Relaxed structures from a DFT study of interstitial H in amorphous In-Zn oxide (In:Zn = 1:3)

They can include metastable forms and reference structures, such as a clean host or a free molecule. Learned potentials proposed many of the starting structures, and made any amorphous part.

A periodic cell (HIn18O81Zn54, charge -1), relaxed in r2SCAN:
154
Lattice="12.3486 0 0 0 12.3486 0 0 0 12.3486" pbc="T T T"
O 6.114 6.887 0.129
O 3.531 5.193 0.204
O 7.321 10.915 0.159
In 0.017 11.637 0.214
In 5.815 1.864 0.307
In 7.127 8.759 0.311
In 11.65 2.323 0.438
O 4.575 0.067 0.544
O 1.053 7.425 0.503
O 11.438 9.878 0.464
O 7.912 1.412 0.561
O 3.205 2.535 0.594
O 0.955 1.012 0.928
O 9.025 7.972 0.976
Zn 12.331 5.885 1.226
Zn 4.571 6.506 1.213
O 0.483 3.997 1.341
O 8.065 5.131 1.591
O 3.489 8.124 1.594
Zn 9.94 9.637 1.56
Zn 4.054 3.962 1.662
Zn 9.713 4.071 1.759
Zn 9.06 1.119 2.187
O 5.721 2.893 2.151
Zn 1.57 8.196 2.181
Zn 7.133 11.165 2.183
O 9.108 11.459 2.164
O 10.549 2.36 2.273
Zn 4.008 12.062 2.348
In 1.708 2.532 2.39
O 6.71 9.205 2.416
Zn 8.951 6.708 2.546
Zn 6.646 4.499 2.7
O 5.16 5.979 3.096
O 0.23 6.778 3.083
In 4.8 8.646 3.147
O 5.848 12.175 3.22
O 2.737 0.869 3.337
O 10.209 5.231 3.267
O 0.905 9.565 3.309
O 11.901 12.292 3.283
O 3.219 3.783 3.408
O 3.652 10.433 3.426
Zn 6.542 1.63 3.494
O 10.167 9.271 3.455
Zn 10.378 11.261 3.783
Zn 1.275 11.676 3.762
O 8.377 1.657 3.92
Zn 11.405 1.69 3.946
Zn 8.248 9.219 3.989
In 12.196 4.989 4.122
O 0.537 2.982 4.189
O 8.134 7.306 4.271
In 11.79 8.332 4.38
Zn 3.791 2.222 4.481
O 7.325 4.601 4.55
Zn 3.518 5.465 4.547
Zn 6.445 6.414 4.538
O 3.576 7.695 4.722
Zn 2.328 9.365 4.72
Zn 4.92 11.247 4.708
Zn 9.223 4.617 4.948
O 5.66 9.448 5.026
O 5.628 2.067 5.165
H 6.631 9.584 5.191
O 1.647 5.272 5.353
O 1.778 11.152 5.576
O 10.02 11.223 5.689
Zn 8.839 1.52 5.761
O 10.836 1.605 5.819
Zn 1.542 3.366 5.924
O 10.953 4.779 5.889
O 0.933 8.54 5.931
O 10.464 7.801 6
Zn 8.098 10.901 6.075
In 6.52 3.664 6.231
Zn 4.681 8.286 6.235
O 2.939 2.071 6.259
O 4.513 4.53 6.257
O 6.207 6.963 6.374
Zn 8.209 7.613 6.426
Zn 5.821 0.689 6.506
Zn 1.508 6.821 6.517
Zn 2.72 0.161 6.594
O 4.527 11.634 6.55
O 8.64 3.331 6.7
Zn 10.267 9.514 6.82
O 7.722 0.349 6.933
Zn 11.015 12.323 6.99
Zn 0.9 10.273 7.084
In 11.112 3.133 7.26
Zn 10.68 6.255 7.276
O 8.374 9.396 7.447
Zn 3.92 3.063 7.647
O 0.882 3.321 7.838
In 4.962 5.963 7.769
O 8.74 6.344 7.839
O 2.882 6.397 7.936
O 11.463 10.581 7.871
O 0.134 6.48 8.013
O 4.547 8.767 8.032
O 5.345 1.668 8.133
Zn 4.99 10.605 8.214
O 1.637 12.271 8.165
O 6.466 4.279 8.266
O 11.14 1.314 8.473
Zn 1.517 5.079 8.617
In 8.523 4.314 8.754
O 10.61 4.421 8.846
O 1.485 9.326 8.78
Zn 2.982 8.104 8.922
Zn 12.323 8.096 8.934
In 7.231 0.809 9.035
O 6.595 11.13 9.243
In 0.762 1.487 9.253
Zn 8.174 9.974 9.334
Zn 7.651 6.985 9.375
O 3.713 3.86 9.451
Zn 4.208 1.048 9.581
O 5.754 6.383 9.644
O 8.598 2.243 9.741
Zn 10.998 10.591 9.813
O 3.989 11.385 9.753
In 1.961 11.033 9.916
Zn 10.189 0.958 10.114
Zn 5.52 4.271 10.069
O 9.253 11.523 10.097
O 11.083 8.652 10.226
O 0.084 11.83 10.431
O 2.558 1.431 10.484
O 1.257 5.203 10.565
O 8.515 5.609 10.596
O 8.03 8.467 10.61
O 5.883 1.014 10.728
In 11.431 4.672 10.74
O 0.202 2.798 10.872
Zn 5.061 7.627 10.882
O 3.124 7.936 10.851
In 2.416 3.514 11.229
In 5.602 11.293 11.236
Zn 9.51 7.289 11.391
Zn 8.398 2.845 11.621
O 6.487 3.677 11.616
Zn 2.252 6.455 11.689
O 5.18 9.363 11.824
Zn 11.973 8.26 11.908
O 11.129 6.332 11.996
O 10.587 0.599 12.062
O 10.091 3.657 12.149
Zn 7.33 5.409 12.145
O 2.119 10.894 12.107
Zn 8.854 12.016 12.157
Zn 2.731 0.607 12.329
Zn 3.247 9.321 12.345

A periodic cell (HIn18O81Zn54, charge -1), relaxed in HSE06:
154
Lattice="12.3486 0 0 0 12.3486 0 0 0 12.3486" pbc="T T T"
O 6.115 6.891 0.128
O 3.555 5.194 0.212
O 7.314 10.912 0.158
In 0.02 11.626 0.171
In 5.874 1.844 0.304
In 7.121 8.762 0.306
In 11.647 2.301 0.442
O 4.574 0.109 0.529
O 1.047 7.397 0.508
O 11.462 9.875 0.482
O 7.94 1.407 0.552
O 3.107 2.556 0.614
O 0.926 0.978 0.945
O 9.015 7.973 0.977
Zn 12.318 5.873 1.229
Zn 4.58 6.513 1.234
O 0.444 3.983 1.358
O 8.066 5.108 1.59
O 3.486 8.134 1.583
Zn 9.956 9.623 1.57
Zn 4.05 3.934 1.651
Zn 9.721 4.049 1.766
O 5.72 2.874 2.127
Zn 9.071 1.1 2.194
Zn 1.563 8.177 2.177
Zn 7.144 11.134 2.204
O 9.116 11.446 2.163
O 10.556 2.337 2.273
Zn 4.026 12.115 2.342
In 1.688 2.539 2.389
O 6.668 9.192 2.383
Zn 8.933 6.69 2.544
Zn 6.641 4.483 2.702
O 5.158 5.94 3.092
O 0.208 6.759 3.097
In 4.766 8.714 3.119
O 5.852 12.178 3.217
O 2.734 0.895 3.333
O 10.206 5.207 3.277
O 0.911 9.536 3.32
O 3.204 3.785 3.396
O 3.622 10.479 3.398
O 11.916 12.29 3.369
Zn 6.542 1.626 3.507
O 10.197 9.268 3.461
Zn 10.387 11.251 3.8
Zn 1.305 11.67 3.77
O 8.377 1.664 3.917
Zn 11.411 1.694 3.968
Zn 8.29 9.221 4.044
In 12.184 4.982 4.131
O 0.534 2.995 4.19
O 8.137 7.306 4.264
In 11.801 8.321 4.383
Zn 3.778 2.243 4.484
O 7.318 4.609 4.546
Zn 3.509 5.467 4.518
Zn 6.446 6.427 4.517
O 3.584 7.715 4.686
Zn 2.32 9.349 4.725
Zn 4.889 11.258 4.699
Zn 9.222 4.604 4.955
O 5.635 9.462 4.991
H 6.601 9.619 5.125
O 5.624 2.096 5.165
O 1.644 5.277 5.342
O 1.805 11.135 5.59
O 10.012 11.255 5.708
Zn 8.837 1.532 5.764
O 10.828 1.639 5.844
Zn 1.54 3.375 5.926
O 10.96 4.776 5.902
O 0.931 8.522 5.935
O 10.477 7.822 5.995
Zn 8.084 10.915 6.064
In 6.516 3.693 6.221
Zn 4.7 8.289 6.209
O 2.935 2.081 6.261
O 4.516 4.535 6.27
O 6.194 6.952 6.368
Zn 5.814 0.727 6.511
Zn 1.504 6.806 6.527
Zn 8.185 7.629 6.451
O 4.542 11.659 6.544
Zn 2.724 0.165 6.601
O 8.619 3.354 6.688
Zn 10.248 9.54 6.807
O 7.708 0.371 6.939
Zn 11.026 12.335 6.995
Zn 0.91 10.248 7.076
In 11.127 3.143 7.28
Zn 10.681 6.275 7.253
O 8.376 9.399 7.462
Zn 3.927 3.071 7.649
O 0.881 3.328 7.842
In 4.96 5.965 7.765
O 8.743 6.341 7.84
O 2.89 6.397 7.938
O 11.484 10.575 7.856
O 0.128 6.479 8.022
O 4.544 8.785 8.002
O 5.334 1.677 8.152
Zn 4.998 10.617 8.211
O 1.659 12.305 8.182
O 6.473 4.281 8.258
O 11.159 1.319 8.481
Zn 1.51 5.089 8.634
In 8.523 4.318 8.736
O 1.51 9.336 8.784
O 10.599 4.392 8.872
Zn 0.002 8.106 8.932
Zn 3.006 8.111 8.919
In 7.207 0.822 9.025
In 0.763 1.494 9.264
Zn 8.172 9.977 9.346
O 6.601 11.148 9.25
Zn 7.649 6.971 9.385
O 3.709 3.85 9.468
Zn 4.208 1.044 9.605
O 5.745 6.382 9.627
O 8.588 2.226 9.722
Zn 11.02 10.578 9.795
O 3.997 11.388 9.758
In 1.973 11.048 9.9
Zn 10.181 0.94 10.099
Zn 5.524 4.269 10.061
O 9.28 11.495 10.109
O 11.113 8.649 10.228
O 0.098 11.828 10.413
O 2.552 1.442 10.491
O 1.252 5.189 10.58
O 8.5 5.59 10.594
O 8.027 8.456 10.614
O 5.896 1.007 10.732
In 11.429 4.652 10.754
O 3.131 7.915 10.846
O 0.201 2.792 10.882
Zn 5.066 7.612 10.892
In 2.406 3.511 11.226
In 5.607 11.297 11.236
Zn 9.496 7.269 11.402
Zn 8.412 2.841 11.597
O 6.492 3.661 11.61
Zn 2.266 6.44 11.703
O 5.186 9.371 11.802
Zn 11.97 8.252 11.918
O 10.598 0.589 12.05
O 11.122 6.317 11.987
O 2.123 10.893 12.077
O 10.101 3.64 12.151
Zn 7.316 5.397 12.152
Zn 8.861 11.999 12.153
Zn 2.712 0.622 12.333
Zn 3.254 9.317 12.316

A periodic cell (HIn18O81Zn54, charge -1), relaxed in r2SCAN:
154
Lattice="12.3486 0 0 0 12.3486 0 0 0 12.3486" pbc="T T T"
Zn 2.819 0.56 0
O 7.383 10.973 0.13
In 5.923 1.979 0.241
O 3.501 5.05 0.189
O 6.096 6.884 0.209
In 7.204 8.762 0.344
In 11.625 1.879 0.352
O 1.196 7.181 0.473
In 0.074 11.462 0.481
O 4.672 0.204 0.585
O 2.654 2.417 0.743
O 7.875 1.646 0.762
O 12.254 9.407 0.85
O 10.218 11.008 0.829
O 9.064 7.866 1.033
Zn 12.301 5.927 1.237
Zn 4.478 6.449 1.221
O 8.058 5.039 1.546
Zn 10.442 9.17 1.54
Zn 3.908 3.795 1.622
O 3.453 8.141 1.559
H 9.707 11.404 1.632
Zn 9.845 4.025 1.713
O 0.314 4.217 1.953
Zn 1.353 8.385 1.991
O 5.604 2.949 2.112
Zn 7.074 11.373 2.052
O 10.621 2.223 2.24
Zn 8.929 1.309 2.362
O 6.683 9.356 2.362
Zn 4.069 12.219 2.396
In 1.497 2.583 2.563
Zn 8.922 6.564 2.592
Zn 6.59 4.528 2.651
O 8.824 11.775 2.777
In 4.774 8.773 3.001
O 4.991 5.96 3.129
O 0.011 6.894 3.084
O 5.907 0.051 3.222
O 2.584 0.83 3.299
O 10.105 5.102 3.294
O 3.165 3.644 3.414
O 11.895 12.192 3.442
Zn 6.56 1.844 3.505
O 10.138 9.317 3.47
O 1.079 9.576 3.458
O 3.861 10.593 3.452
Zn 8.122 9.254 3.811
Zn 1.314 11.605 3.82
Zn 10.314 11.248 3.941
Zn 11.363 1.617 3.976
O 8.379 2.236 4.036
In 12.157 4.969 4.017
O 8.093 7.367 4.188
O 0.448 2.895 4.4
Zn 6.374 6.508 4.436
In 11.818 8.396 4.444
Zn 3.72 2.087 4.468
O 7.205 4.707 4.504
Zn 3.573 5.227 4.518
Zn 5.279 11.197 4.674
Zn 9.138 4.208 4.792
O 4.072 8.207 4.875
Zn 2.505 9.38 4.851
O 5.568 2.168 5.16
O 6.746 9.981 5.164
O 1.687 5.272 5.254
O 1.84 11.138 5.655
Zn 8.719 1.521 5.812
O 10.687 1.537 5.805
O 10.936 4.709 5.844
O 9.748 11.138 5.797
Zn 1.543 3.382 5.961
O 10.47 7.793 6.029
O 1.004 8.486 5.96
Zn 5.488 8.773 6.137
In 6.472 3.796 6.204
O 2.943 2.049 6.272
O 4.472 4.648 6.266
O 6.38 7.012 6.31
Zn 8.369 7.468 6.315
Zn 5.664 0.787 6.466
Zn 1.527 6.739 6.502
Zn 7.905 10.872 6.477
O 4.605 11.552 6.517
Zn 2.777 0.128 6.652
O 8.556 3.353 6.693
O 7.57 0.411 6.937
Zn 10.228 9.481 6.904
Zn 10.985 12.26 6.881
Zn 0.969 10.191 7.087
In 11.151 3.115 7.199
Zn 10.717 6.16 7.229
O 8.362 9.246 7.524
Zn 3.889 3.158 7.616
In 4.982 6.246 7.646
O 11.54 10.591 7.772
O 0.909 3.315 7.861
O 8.811 6.305 7.871
O 2.906 6.479 7.934
O 4.74 8.742 7.926
O 0.165 6.383 7.99
O 5.215 1.698 8.132
O 6.405 4.357 8.23
O 11.266 1.268 8.342
Zn 5.018 10.606 8.257
O 1.759 12.313 8.289
Zn 1.676 5.047 8.649
In 8.488 4.299 8.742
O 1.563 9.341 8.796
O 10.595 4.272 8.878
Zn 0.103 8.004 8.889
Zn 3.124 8.21 8.854
In 7.076 0.898 8.991
In 0.801 1.52 9.266
O 6.641 11.149 9.253
O 3.538 3.935 9.39
Zn 7.7 6.966 9.369
Zn 8.162 9.883 9.368
Zn 4.147 0.986 9.559
O 5.761 6.473 9.586
Zn 10.036 0.922 9.7
O 8.476 2.279 9.659
Zn 11.161 10.569 9.736
O 4.009 11.323 9.796
O 9.372 11.364 9.855
Zn 5.38 4.409 9.953
In 1.955 11.032 10
O 11.294 8.68 10.198
O 2.604 1.426 10.558
O 1.244 5.178 10.564
O 8.455 5.54 10.622
O 0.083 11.748 10.627
O 5.856 1.014 10.71
In 11.476 4.596 10.736
O 8.087 8.412 10.683
O 3.204 7.962 10.807
O 0.274 2.733 10.947
Zn 5.151 7.645 10.926
In 2.39 3.484 11.243
In 5.635 11.327 11.267
Zn 9.442 7.083 11.514
O 10.09 0.982 11.591
Zn 8.779 2.526 11.641
O 6.141 3.782 11.558
Zn 2.378 6.41 11.567
Zn 12.189 8.086 11.757
Zn 9.021 11.721 11.807
O 11.158 6.314 11.942
O 5.26 9.389 11.857
Zn 7.225 5.279 12.143
O 10.307 3.615 12.221
O 2.272 10.973 12.191
Zn 3.319 9.322 12.329

A periodic cell (HIn18O81Zn54, charge -1), relaxed in HSE06:
154
Lattice="12.3486 0 0 0 12.3486 0 0 0 12.3486" pbc="T T T"
O 7.381 10.969 0.118
In 5.934 1.976 0.243
O 3.495 5.054 0.203
O 6.092 6.894 0.21
In 11.617 1.845 0.338
In 7.202 8.764 0.333
In 0.081 11.445 0.436
O 1.19 7.181 0.479
O 4.662 0.222 0.578
O 7.876 1.674 0.771
O 2.622 2.429 0.751
O 12.247 9.407 0.841
O 10.221 11.001 0.826
O 9.053 7.869 1.034
Zn 4.476 6.458 1.234
Zn 12.307 5.926 1.252
O 8.055 5.032 1.542
O 3.459 8.161 1.549
Zn 3.906 3.781 1.619
Zn 10.435 9.176 1.553
H 9.711 11.399 1.618
Zn 9.846 4.003 1.713
O 0.321 4.221 1.977
Zn 1.346 8.399 1.981
Zn 7.08 11.374 2.045
O 5.603 2.941 2.106
O 10.642 2.206 2.23
O 6.676 9.356 2.347
Zn 8.945 1.301 2.359
Zn 4.077 12.252 2.401
In 1.502 2.6 2.579
Zn 8.912 6.547 2.597
Zn 6.585 4.524 2.651
O 8.829 11.768 2.759
In 4.765 8.822 2.971
O 4.998 5.941 3.123
O 12.338 6.884 3.103
O 5.913 0.054 3.22
O 2.58 0.847 3.297
O 10.105 5.083 3.294
O 3.168 3.643 3.414
O 3.857 10.617 3.44
Zn 6.559 1.847 3.515
O 10.142 9.311 3.483
O 1.072 9.57 3.46
O 11.89 12.194 3.537
Zn 8.11 9.24 3.806
Zn 1.315 11.61 3.838
Zn 10.297 11.243 3.946
Zn 11.362 1.627 3.996
O 8.384 2.223 4.034
In 12.149 4.962 4.019
O 8.085 7.361 4.19
O 0.45 2.901 4.399
Zn 6.369 6.501 4.442
In 11.822 8.389 4.441
Zn 3.718 2.099 4.477
O 7.203 4.7 4.503
Zn 3.572 5.221 4.512
Zn 5.277 11.2 4.67
Zn 9.137 4.195 4.792
O 4.097 8.226 4.832
Zn 2.506 9.373 4.838
O 5.571 2.184 5.17
O 1.686 5.271 5.245
O 6.744 9.986 5.16
O 1.863 11.128 5.665
Zn 8.718 1.534 5.825
O 10.683 1.57 5.833
O 9.731 11.169 5.808
O 10.945 4.701 5.851
O 1.01 8.469 5.943
Zn 1.539 3.386 5.96
O 10.479 7.81 6.029
Zn 5.487 8.767 6.128
In 6.475 3.811 6.202
O 2.943 2.057 6.276
O 4.481 4.654 6.27
O 6.368 7.005 6.316
Zn 8.361 7.473 6.332
Zn 5.665 0.815 6.486
Zn 1.527 6.725 6.504
Zn 7.893 10.887 6.474
O 4.62 11.575 6.512
Zn 2.781 0.13 6.657
O 8.539 3.368 6.691
Zn 10.21 9.506 6.884
Zn 10.998 12.274 6.876
O 7.562 0.426 6.954
Zn 0.974 10.159 7.065
In 11.159 3.125 7.22
Zn 10.722 6.173 7.209
O 8.354 9.254 7.517
Zn 3.897 3.163 7.62
In 4.982 6.239 7.645
O 11.556 10.589 7.742
O 0.905 3.32 7.86
O 8.817 6.296 7.874
O 2.916 6.483 7.928
O 4.744 8.766 7.915
O 0.169 6.379 7.987
O 5.208 1.705 8.156
O 6.41 4.352 8.228
O 1.792 0.008 8.312
Zn 5.018 10.624 8.258
O 11.285 1.272 8.354
In 8.489 4.294 8.735
Zn 1.682 5.053 8.666
O 1.587 9.351 8.787
O 10.586 4.249 8.902
Zn 0.136 8.005 8.88
Zn 3.145 8.212 8.85
In 7.06 0.906 8.996
In 0.811 1.546 9.264
O 6.643 11.165 9.26
O 3.521 3.941 9.395
Zn 7.697 6.949 9.377
Zn 8.152 9.88 9.365
Zn 4.145 0.984 9.582
O 8.47 2.266 9.648
O 5.752 6.472 9.57
Zn 10.034 0.905 9.689
Zn 11.177 10.546 9.705
O 4.011 11.328 9.806
O 9.39 11.341 9.842
Zn 5.373 4.405 9.945
In 1.959 11.045 9.98
O 11.321 8.665 10.182
O 2.602 1.454 10.567
O 1.235 5.168 10.579
O 8.434 5.522 10.624
O 0.088 11.72 10.611
O 5.866 1.009 10.722
In 11.476 4.579 10.748
O 8.078 8.403 10.682
O 3.212 7.942 10.801
Zn 5.157 7.637 10.928
O 0.273 2.727 10.951
In 2.382 3.49 11.256
In 5.638 11.332 11.267
Zn 9.419 7.045 11.54
O 10.084 0.963 11.582
Zn 8.793 2.505 11.633
O 6.096 3.779 11.57
Zn 2.374 6.405 11.584
Zn 12.167 8.07 11.765
O 5.27 9.398 11.842
Zn 9.038 11.68 11.786
O 11.152 6.293 11.946
Zn 7.196 5.265 12.148
O 10.319 3.594 12.22
O 2.271 10.969 12.163
Zn 2.807 0.569 12.342
Zn 3.328 9.32 12.297

A periodic cell (In18O81Zn54), relaxed in r2SCAN:
153
Lattice="12.3486 0 0 0 12.3486 0 0 0 12.3486" pbc="T T T"
Zn 3.29 9.364 0.013
O 3.531 5.012 0.162
O 6.035 6.906 0.216
O 7.407 10.973 0.163
In 5.93 1.958 0.269
In 0.009 11.086 0.28
In 11.476 2.284 0.375
In 7.153 8.779 0.361
O 4.683 0.167 0.59
O 1.187 6.924 0.598
O 2.66 2.348 0.749
O 7.879 1.521 0.781
O 12.221 9.145 0.927
O 10.42 11.114 0.908
O 9.009 7.902 1.051
Zn 4.432 6.46 1.239
Zn 12.213 5.731 1.324
O 0.312 3.831 1.366
Zn 10.332 9.271 1.53
Zn 3.915 3.776 1.597
O 7.944 5.109 1.618
O 3.407 8.154 1.569
Zn 9.555 3.971 1.777
Zn 1.35 8.239 2.039
O 5.599 2.95 2.122
Zn 6.977 11.38 2.054
O 10.492 2.202 2.231
Zn 8.93 1.062 2.4
O 6.596 9.368 2.364
Zn 4.017 12.242 2.406
In 1.526 2.624 2.59
Zn 8.885 6.624 2.635
Zn 6.474 4.579 2.717
In 4.717 8.784 3.034
O 0.025 6.788 3.122
O 8.568 11.654 3.118
O 5.818 0.095 3.228
O 4.958 6.013 3.167
O 2.561 0.883 3.32
O 10.099 5.094 3.281
O 11.959 12.31 3.293
O 3.157 3.712 3.403
O 1.061 9.54 3.447
Zn 6.578 1.839 3.517
O 10.166 9.323 3.473
O 3.796 10.615 3.47
Zn 8.105 9.411 3.792
Zn 10.377 11.28 3.751
Zn 1.299 11.593 3.804
Zn 11.328 1.675 3.957
O 8.392 2.258 4.001
O 8.067 7.485 4.2
O 0.374 3.051 4.32
In 12.041 5.082 4.263
In 11.804 8.407 4.431
Zn 3.737 2.146 4.473
O 7.178 4.756 4.543
Zn 6.377 6.582 4.461
Zn 3.545 5.282 4.555
Zn 5.24 11.219 4.678
Zn 9.08 4.215 4.802
O 4.032 8.224 4.915
Zn 2.47 9.4 4.871
O 5.57 2.198 5.169
O 6.694 10.021 5.199
O 1.654 5.303 5.329
O 1.776 11.17 5.647
O 9.857 11.143 5.717
Zn 8.709 1.53 5.777
O 10.697 1.571 5.787
O 10.811 4.747 5.932
Zn 1.495 3.401 5.967
O 10.468 7.773 6.03
O 0.969 8.508 5.972
In 6.448 3.821 6.236
Zn 5.462 8.81 6.173
O 2.902 2.095 6.255
O 4.442 4.672 6.285
O 6.354 7.05 6.342
Zn 8.35 7.531 6.329
Zn 7.981 10.908 6.386
Zn 5.667 0.791 6.458
O 4.553 11.593 6.525
Zn 2.743 0.163 6.621
Zn 1.515 6.793 6.568
O 8.524 3.341 6.728
O 7.578 0.42 6.915
Zn 10.256 9.493 6.851
Zn 10.969 12.271 6.878
Zn 0.924 10.217 7.086
In 11.038 3.116 7.242
Zn 10.657 6.208 7.338
O 8.398 9.321 7.519
Zn 3.87 3.179 7.627
In 4.962 6.264 7.67
O 11.509 10.596 7.824
O 0.828 3.34 7.851
O 8.741 6.348 7.897
O 0.132 6.418 8.036
O 2.885 6.497 7.986
O 4.725 8.78 7.971
O 5.198 1.712 8.121
O 1.708 0.011 8.253
O 6.353 4.371 8.263
Zn 4.99 10.653 8.261
O 11.204 1.267 8.357
Zn 1.644 5.055 8.664
In 8.42 4.335 8.79
O 1.572 9.383 8.786
O 10.53 4.333 8.883
Zn 0.126 8.042 8.937
Zn 3.119 8.235 8.895
In 7.065 0.922 8.972
In 0.763 1.573 9.223
O 6.629 11.183 9.243
O 3.497 3.904 9.428
Zn 7.634 7.016 9.394
Zn 8.168 9.934 9.373
Zn 4.138 1.049 9.582
O 5.692 6.477 9.627
O 8.479 2.266 9.667
Zn 10.036 0.884 9.774
Zn 11.095 10.532 9.756
O 3.991 11.37 9.83
In 1.948 11.095 9.946
Zn 5.329 4.412 10.014
O 9.36 11.378 10.012
O 11.37 8.683 10.305
O 2.54 1.422 10.548
O 1.193 5.18 10.567
O 8.394 5.603 10.632
O 0.074 11.745 10.621
O 5.841 1.041 10.712
In 11.402 4.658 10.722
O 8.047 8.456 10.691
O 0.195 2.749 10.927
Zn 5.091 7.677 10.946
O 3.123 7.991 10.861
In 2.301 3.479 11.294
In 5.689 11.342 11.252
Zn 8.678 2.489 11.631
O 6.221 3.746 11.557
Zn 2.365 6.388 11.582
Zn 9.389 7.113 11.551
O 10.2 1.047 11.662
Zn 12.21 7.881 11.824
O 5.209 9.432 11.857
O 11.079 6.271 12.016
Zn 9.108 11.787 12.047
O 10.049 3.76 12.194
Zn 7.189 5.315 12.165
Zn 2.881 0.547 12.299
O 2.161 11.019 12.267
